Relaxed structures from a DFT study of interstitial H in amorphous Ga-Zn oxide (Ga:Zn = 2:1)

They can include metastable forms and reference structures, such as a clean host or a free molecule. Learned potentials proposed many of the starting structures, and made any amorphous part.

A periodic cell (Ga48HO96Zn24, charge -1), relaxed in HSE06:
169
Lattice="12.8389 0 0 0 12.8389 0 0 0 12.8389" pbc="T T T"
O 3.2 1.389 0.012
Zn 9.325 7.837 0.042
O 1.375 4.076 0.099
Zn 4.422 8.261 0.225
O 11.17 10.669 0.232
Ga 12.416 3.944 0.378
O 5.916 9.581 0.379
O 11.812 2.176 0.469
O 5.212 12.268 0.535
O 0.609 12.535 0.489
O 4.82 6.408 0.695
O 6.871 4.593 0.874
Zn 3.432 11.268 0.948
Ga 10.074 1.443 0.968
Zn 2.752 2.971 0.986
O 9.373 12.533 1.022
O 7.749 7.611 1.224
Ga 7.22 2.831 1.389
O 3.235 9.292 1.379
Ga 11.949 6.673 1.512
O 10.736 8.037 1.481
Ga 12.799 0.998 1.575
O 8.981 2.688 1.82
O 11.647 4.858 1.821
Ga 1.464 8.905 1.794
Ga 6.956 9.158 1.836
Ga 11.248 9.786 1.83
Ga 7.359 6.008 2.026
O 1.265 2.115 2.182
O 0.75 7.18 2.244
O 3.92 3.92 2.285
Ga 4.396 5.729 2.32
O 7.419 10.923 2.294
O 0.133 10.118 2.419
O 11.236 0.852 2.551
Zn 5.79 11.966 2.55
Zn 10.093 4.053 2.745
Ga 8.991 11.801 2.673
O 8.945 5.62 2.855
O 3.867 11.64 2.879
O 6.323 2.214 2.959
O 10.179 10.499 3.135
O 6.002 5.83 3.245
O 5.792 8.831 3.201
O 3.311 6.664 3.397
Zn 4.026 9.605 3.435
Ga 1.582 6.205 3.586
Ga 4.772 3.023 3.658
Ga 1.704 2.63 3.838
O 2.123 9.332 3.806
O 8.795 0.381 3.88
O 3.387 1.773 4.025
O 1.341 4.459 4.106
Ga 0.823 10.65 4.081
Ga 10.483 1.277 4.185
O 8.312 8.341 4.242
O 1.376 12.42 4.234
Ga 3.207 12.741 4.218
Ga 9.147 6.71 4.308
Ga 7.179 1.184 4.383
O 10.171 3.049 4.394
O 5.956 12.655 4.432
O 10.836 7.436 4.52
Zn 10.008 9.367 4.745
Ga 6.623 8.926 4.887
Zn 5.196 6.03 5.019
O 4.904 4.054 5.148
O 0.967 6.905 5.169
O 0.735 2.386 5.372
Zn 2.526 8.193 5.382
O 12.482 10.35 5.399
O 11.342 0.449 5.521
O 4.781 9.673 5.453
O 7.271 2.368 5.737
Zn 8.821 3.59 5.663
O 8.66 5.577 5.69
Ga 12.081 6.887 5.697
Zn 0.392 0.508 5.789
O 7.148 10.456 5.841
Ga 0.632 4.161 5.868
Ga 5.528 11.445 5.918
O 3.74 12.25 5.92
O 3.811 6.912 6.148
O 6.394 7.37 6.077
O 11.878 5.095 6.247
O 10.057 10.138 6.466
Zn 10.893 11.772 6.489
Zn 5.627 3.176 6.686
O 1.981 9.316 6.811
Ga 7.829 6.581 6.989
Ga 0.202 9.572 6.951
O 1.819 4.481 7.218
O 12.04 7.976 7.204
Zn 4.998 8.29 7.181
Zn 8.356 9.996 7.255
Ga 3.244 5.737 7.394
O 8.839 8.022 7.402
Ga 3.114 0.09 7.518
O 1.275 0.221 7.461
O 9.571 3.402 7.498
Ga 10.911 4.597 7.829
O 5.694 12.127 7.769
O 3.958 1.64 7.945
O 4.396 4.421 7.953
Zn 3.198 9.848 8.091
Ga 10.484 7.931 8.177
O 12.787 10.683 8.336
O 10.772 12.254 8.367
O 6.513 2.89 8.456
Zn 2.962 3.154 8.532
O 7.514 5.551 8.456
Zn 5.766 1.065 8.688
O 12.411 4.06 8.717
O 2.26 6.576 8.684
Ga 8.323 2.95 8.772
O 10.278 6.121 8.751
O 4.878 7.082 8.849
Ga 5.758 10.527 8.78
O 7.593 10.274 9.046
O 2.834 11.666 8.998
Zn 5.854 4.722 9.132
Ga 0.897 5.357 9.083
Ga 0.928 12.149 9.13
O 8.305 1.224 9.506
O 10.37 9.222 9.516
Ga 9.976 0.453 9.603
Ga 11.338 10.869 9.573
Zn 0.051 2.412 9.676
O 11.014 1.941 9.887
Ga 8.705 5.928 9.937
O 2.577 9.164 9.901
O 1.892 3.974 9.98
Ga 3.325 7.471 10.005
O 1.128 0.919 10.129
O 12.756 6.62 10.055
O 7.799 7.659 10.148
O 8.883 4.033 10.208
Ga 8.615 9.328 10.246
Ga 6.038 7.29 10.299
Ga 3.322 10.659 10.622
O 5.178 10.97 10.603
H 5.245 12.603 10.565
O 5.388 0.735 10.662
O 0.016 11.267 10.674
O 10.144 11.841 10.752
O 6.235 5.513 10.887
Ga 10.178 3.03 11.104
Ga 11.449 6.016 11.169
O 4.722 8.146 11.179
O 2.503 6.546 11.434
Zn 7.662 1.012 11.455
O 9.722 6.503 11.465
O 11.49 4.198 11.598
Ga 2.476 4.715 11.597
Zn 0.881 7.642 11.662
O 7.676 11.951 11.831
Zn 1.8 0.457 11.875
O 8.845 9.562 12.046
O 9.329 1.816 12.127
O 4.067 3.969 12.114
O 2.635 11.465 12.051
Ga 6.183 11.072 12.253
Ga 9.449 11.342 12.373
Ga 4.916 1.091 12.488
Ga 5.489 5.02 12.485
Ga 0.103 10.925 12.476
O 12.463 6.472 12.631
O 6.476 1.983 12.796
O 0.791 9.203 12.831

A periodic cell (Ga48O96Zn24), relaxed in r2SCAN:
168
Lattice="12.8389 0 0 0 12.8389 0 0 0 12.8389" pbc="T T T"
O 1.437 4.007 0.083
Zn 9.278 7.81 0.086
O 11.213 10.739 0.201
Ga 12.449 3.997 0.33
Zn 4.43 8.212 0.258
O 0.671 12.565 0.418
O 11.822 2.22 0.455
O 5.9 9.5 0.546
O 4.799 6.34 0.649
O 5.246 12.25 0.562
O 6.895 4.567 0.802
Ga 10.082 1.422 0.905
Zn 2.788 2.818 0.933
Zn 3.445 11.307 0.943
O 9.266 12.528 0.934
Ga 7.209 2.791 1.344
O 7.734 7.601 1.305
O 10.744 8.068 1.437
O 3.216 9.28 1.352
Ga 12.806 1 1.508
Ga 11.932 6.683 1.49
O 9 2.702 1.703
Ga 1.44 8.87 1.718
O 11.664 4.864 1.8
Ga 11.272 9.817 1.794
Ga 7.36 5.942 2.001
Ga 6.965 9.116 2.023
O 1.362 1.987 2.139
O 3.929 3.802 2.226
O 0.75 7.166 2.204
Ga 4.382 5.612 2.252
O 0.186 10.145 2.345
O 7.396 10.923 2.316
O 11.23 0.778 2.48
Ga 8.977 11.804 2.627
Zn 10.101 4.054 2.674
Zn 5.786 11.936 2.672
O 6.344 2.187 2.937
O 8.948 5.617 2.853
O 3.871 11.592 2.914
O 10.181 10.522 3.085
O 5.983 5.77 3.191
O 3.323 6.607 3.313
Zn 3.958 9.501 3.269
O 5.751 8.923 3.407
Ga 1.592 6.15 3.525
Ga 4.785 2.967 3.652
O 8.795 0.387 3.825
Ga 1.75 2.561 3.798
O 2.142 9.26 3.826
O 1.352 4.389 4.019
Ga 10.483 1.263 4.118
O 3.424 1.709 4.06
Ga 0.85 10.593 4.054
O 8.333 8.463 4.25
O 10.211 3.042 4.306
Ga 9.136 6.799 4.252
O 1.444 12.325 4.333
Ga 3.296 12.673 4.334
Ga 7.189 1.179 4.383
O 10.848 7.485 4.403
O 5.935 12.677 4.536
Zn 10.151 9.486 4.779
Zn 5.175 6.056 4.933
O 4.901 4.053 5.124
O 0.92 6.779 5.125
Ga 6.672 9.01 5.051
O 12.26 10.217 5.107
O 0.716 2.324 5.296
Zn 2.385 8.134 5.435
O 11.296 0.478 5.529
Zn 8.91 3.652 5.586
Ga 12.001 6.762 5.583
Zn 0.369 0.475 5.728
O 7.363 2.426 5.682
O 8.771 5.641 5.677
Ga 0.606 4.111 5.779
O 7.303 10.606 5.853
O 6.397 7.311 6.011
O 4.952 9.684 5.951
O 11.813 4.989 6.147
O 3.739 6.869 6.066
O 3.824 12.232 6.058
Ga 5.636 11.491 6.204
Zn 5.805 3.298 6.602
O 10.185 10.219 6.629
Zn 10.842 11.933 6.64
O 1.654 9.348 6.66
Ga 12.637 9.504 6.725
Ga 7.834 6.595 6.956
O 1.832 4.394 7.105
O 11.886 7.819 7.109
Zn 4.892 8.205 7.114
Ga 3.179 5.669 7.302
Zn 8.385 10.043 7.318
O 1.155 0.057 7.416
O 9.582 3.382 7.442
O 8.81 8.077 7.381
Ga 2.994 12.772 7.615
Ga 10.882 4.606 7.798
O 4.368 4.439 7.99
O 5.832 12.253 7.98
O 3.694 1.555 8.088
Ga 10.421 7.833 8.221
O 6.532 2.901 8.397
O 7.467 5.575 8.411
O 12.758 10.277 8.373
Zn 2.839 3.176 8.464
Zn 1.853 9.736 8.459
O 11.382 12.388 8.531
O 2.249 6.607 8.608
Zn 5.482 1.273 8.716
Ga 8.363 2.83 8.701
O 12.41 4.21 8.691
O 10.196 6.063 8.811
O 4.865 7.342 8.796
O 2.694 11.563 9.037
Zn 5.857 4.695 9.131
Ga 0.841 5.503 9.136
O 7.794 10.491 9.125
Ga 0.573 12.396 9.119
O 8.496 1.089 9.367
O 10.392 9.107 9.586
Ga 11.408 10.687 9.63
Ga 10.218 0.476 9.669
Ga 6.485 11.708 9.662
Zn 0.137 2.658 9.795
O 11.125 2.042 9.858
O 1.794 4.02 9.959
Ga 8.559 5.864 9.99
O 12.656 6.779 10.031
Ga 3.32 7.444 10.012
O 1.079 1.03 10.139
O 7.814 7.739 10.073
O 2.529 9.113 10.098
O 8.816 3.946 10.178
Ga 6.062 7.401 10.233
Ga 8.652 9.365 10.293
O 5.776 0.588 10.532
Ga 3.418 10.69 10.557
O 0.05 11.27 10.642
O 5.272 10.699 10.71
O 10.141 11.737 10.655
O 6.41 5.592 10.809
Ga 10.184 3.055 11.071
Ga 11.366 6.066 11.142
O 4.698 7.961 11.243
Zn 7.704 1.01 11.355
O 2.4 6.497 11.356
O 11.507 4.229 11.54
O 9.614 6.445 11.513
Ga 2.513 4.68 11.571
Zn 0.842 7.663 11.619
O 7.605 11.827 11.602
Zn 1.883 0.44 11.781
O 4.187 4.015 11.832
O 9.435 1.676 11.992
O 2.689 11.452 12.026
O 8.853 9.551 12.108
Ga 5.045 0.959 12.281
Ga 9.479 11.322 12.336
Ga 5.559 5.053 12.376
Ga 6.178 10.97 12.392
Ga 0.173 10.948 12.46
O 3.336 1.411 12.608
O 12.449 6.433 12.601
O 6.542 1.927 12.732
O 0.767 9.193 12.784
